Relaxed surfaces of Th3Ni13B2 (P6/mmm)

Miller indices refer to the conventional cell with roughly a = 5.0 Å, c = 10.9 Å. A slab's termination, or an adsorbate's site, needn't be the most stable one. Unless it was free, the lattice is the bulk crystal's, which may come from another functional.

A (0001) slab with O added as an adsorbate (2 B, 13 Ni, 1 O and 3 Th atoms), relaxed in RPBE with the first 12 atoms held:
19
Lattice="5.0483 0 0 -2.5241 4.372 0 0 0 24.7398" pbc="T T F"
Ni 2.524 0 6.611
Ni -1.262 2.186 6.611
Ni 1.262 2.186 6.611
Th 0 0 7.933
B 2.524 1.457 8.044
B 0 2.915 8.044
Ni 2.524 0 9.528
Ni -1.262 2.186 9.528
Ni 1.262 2.186 9.528
Ni 2.524 1.457 11.605
Ni 0 2.915 11.605
Th 0 0 11.774
Ni -1.263 2.187 13.577
Ni 1.255 2.162 13.636
Ni 0.025 4.366 13.636
Ni 2.529 1.466 15.592
Ni -0.01 2.914 15.592
Th -0.017 0.03 15.777
O -0.998 1.728 16.811

A (0001) slab with O added as an adsorbate (2 B, 13 Ni, 1 O and 3 Th atoms), relaxed in RPBE with the first 12 atoms held:
19
Lattice="5.0483 0 0 -2.5241 4.372 0 0 0 24.7398" pbc="T T F"
Ni 2.524 0 6.611
Ni -1.262 2.186 6.611
Ni 1.262 2.186 6.611
Th 0 0 7.933
B 2.524 1.457 8.044
B 0 2.915 8.044
Ni 2.524 0 9.528
Ni -1.262 2.186 9.528
Ni 1.262 2.186 9.528
Ni 2.524 1.457 11.605
Ni 0 2.915 11.605
Th 0 0 11.774
Ni 2.524 0 13.618
Ni -1.262 2.186 13.588
Ni 1.262 2.186 13.618
Ni 2.468 1.425 15.569
Ni 0.056 2.947 15.569
Th 0 0 15.859
O -1.262 2.186 16.751

A (0001) slab with OH added as an adsorbate (2 B, 1 H, 13 Ni, 1 O and 3 Th atoms), relaxed in RPBE with the first 12 atoms held:
20
Lattice="5.0483 0 0 -2.5241 4.372 0 0 0 24.7398" pbc="T T F"
Ni 2.524 0 6.611
Ni -1.262 2.186 6.611
Ni 1.262 2.186 6.611
Th 0 0 7.933
B 2.524 1.457 8.044
B 0 2.915 8.044
Ni 2.524 0 9.528
Ni -1.262 2.186 9.528
Ni 1.262 2.186 9.528
Ni 2.524 1.457 11.605
Ni 0 2.915 11.605
Th 0 0 11.774
Ni 2.524 0 13.611
Ni -1.261 2.187 13.611
Ni 1.263 2.185 13.611
Ni 2.53 1.456 15.555
Ni 0.005 2.916 15.555
Th 0.008 0 15.942
O 0.046 0 18.065
H 0.202 0 19.017

A (0001) slab with OH added as an adsorbate (2 B, 1 H, 13 Ni, 1 O and 3 Th atoms), relaxed in RPBE with the first 12 atoms held:
20
Lattice="5.0483 0 0 -2.5241 4.372 0 0 0 24.7398" pbc="T T F"
Ni 2.524 0 6.611
Ni -1.262 2.186 6.611
Ni 1.262 2.186 6.611
Th 0 0 7.933
B 2.524 1.457 8.044
B 0 2.915 8.044
Ni 2.524 0 9.528
Ni -1.262 2.186 9.528
Ni 1.262 2.186 9.528
Ni 2.524 1.457 11.605
Ni 0 2.915 11.605
Th 0 0 11.774
Ni -1.273 2.205 13.612
Ni 2.547 0.005 13.655
Ni 1.246 2.169 13.655
Th -0.038 0.066 15.52
Ni 2.482 1.484 15.655
Ni -0.002 2.965 15.655
O -0.999 1.73 17.051
H -1.128 1.953 17.985

A (0001) slab with OH added as an adsorbate (2 B, 1 H, 13 Ni, 1 O and 3 Th atoms), relaxed in RPBE with the first 12 atoms held:
20
Lattice="5.0483 0 0 -2.5241 4.372 0 0 0 24.7398" pbc="T T F"
Ni 2.524 0 6.611
Ni -1.262 2.186 6.611
Ni 1.262 2.186 6.611
Th 0 0 7.933
B 2.524 1.457 8.044
B 0 2.915 8.044
Ni 2.524 0 9.528
Ni -1.262 2.186 9.528
Ni 1.262 2.186 9.528
Ni 2.524 1.457 11.605
Ni 0 2.915 11.605
Th 0 0 11.774
Ni 2.524 0 13.629
Ni -1.262 2.186 13.633
Ni 1.262 2.186 13.629
Th 0 0 15.58
Ni 2.391 1.381 15.632
Ni 0.133 2.991 15.632
O -1.262 2.186 16.936
H -1.262 2.186 17.909

A (0001) slab (2 B, 13 Ni and 3 Th atoms), relaxed in RPBE with the first 12 atoms held:
18
Lattice="5.0483 0 0 -2.5241 4.372 0 0 0 24.7398" pbc="T T F"
Ni 2.524 0 6.611
Ni -1.262 2.186 6.611
Ni 1.262 2.186 6.611
Th 0 0 7.933
B 2.524 1.457 8.044
B 0 2.915 8.044
Ni 2.524 0 9.528
Ni -1.262 2.186 9.528
Ni 1.262 2.186 9.528
Ni 2.524 1.457 11.605
Ni 0 2.915 11.605
Th 0 0 11.774
Ni 2.524 0 13.637
Ni -1.262 2.186 13.637
Ni 1.262 2.186 13.637
Th 0 0 15.531
Ni 2.524 1.457 15.629
Ni 0 2.915 15.629
